Relaxed structures: I4/mmm Ba2PbO4(001) on I4/mmm Ba2ZrO4(001)

1 cell of Ba2PbO4(001) on 1 of Ba2ZrO4(001), with [100] along [010]; the film is strained by −3.0% and −3.0% in the plane and +2.4% along its normal. The learned potential PET-MAD placed the film on the substrate, for up to three pairs of terminations. DFT then relaxed up to 6 Å on each side of the interface, with the rest of the substrate held and the rest of the film rigid, and the same atoms of each slab alone.

The interface (12 Ba, 24 O, 3 Pb and 3 Zr atoms), relaxed in r2SCAN+rVV10:
42
Lattice="4.1816 0 0 0 4.1816 0 0 0 51.2" pbc="T T F"
O 4.17 0.004 6.627
Ba 2.094 2.093 6.745
Zr 4.179 0.002 8.691
O 4.175 2.093 8.697
O 2.086 4.179 8.694
Ba 2.088 2.091 10.7
O 4.176 0.008 10.841
O 2.091 2.091 13.304
Ba 0 0 13.44
O 2.091 0 15.423
O 0 2.091 15.423
Zr 2.091 2.091 15.423
Ba 0 0 17.405
O 2.091 2.091 17.541
O 0.004 4.18 20.019
Ba 2.092 2.088 20.153
O 0.004 2.088 22.134
Zr 0.002 4.179 22.136
O 2.094 4.178 22.134
Ba 2.093 2.086 24.112
O 0.004 4.181 24.253
O 2.095 2.089 26.684
Ba 0.004 4.177 26.882
O 0.004 2.086 28.873
Pb 2.095 2.087 28.877
O 2.096 4.178 28.873
Ba 0.004 4.178 30.862
O 2.096 2.088 31.07
O 0.005 4.178 33.443
Ba 2.098 2.087 33.651
O 0.01 2.087 35.644
Pb 0.006 4.177 35.644
O 2.096 4.176 35.645
Ba 2.097 2.087 37.638
O 0.005 4.178 37.846
O 2.096 2.094 40.219
Ba 0 4.175 40.421
O 0.004 2.082 42.431
Pb 2.096 2.089 42.415
O 2.088 4.179 42.425
Ba 0.005 4.176 44.407
O 2.093 2.091 44.577

The strained slab of I4/mmm Ba2PbO4(001) alone (6 Ba, 12 O and 3 Pb atoms), relaxed in r2SCAN+rVV10:
21
Lattice="4.1816 0 0 0 4.1816 0 0 0 32" pbc="T T F"
O 2.097 2.086 7.063
Ba 0.007 4.177 7.256
O 0.007 2.085 9.217
Pb 2.098 2.086 9.221
O 2.099 4.177 9.217
Ba 0.007 4.176 11.219
O 2.098 2.087 11.422
O 0.008 4.177 13.796
Ba 2.1 2.086 14.004
O 0.013 2.086 15.998
Pb 0.008 4.176 15.998
O 2.099 4.175 15.999
Ba 2.1 2.086 17.992
O 0.008 4.177 18.2
O 2.099 2.093 20.573
Ba 0.003 4.174 20.775
O 0.007 2.081 22.785
Pb 2.098 2.088 22.768
O 2.091 4.178 22.779
Ba 0.008 4.176 24.76
O 2.096 2.09 24.931
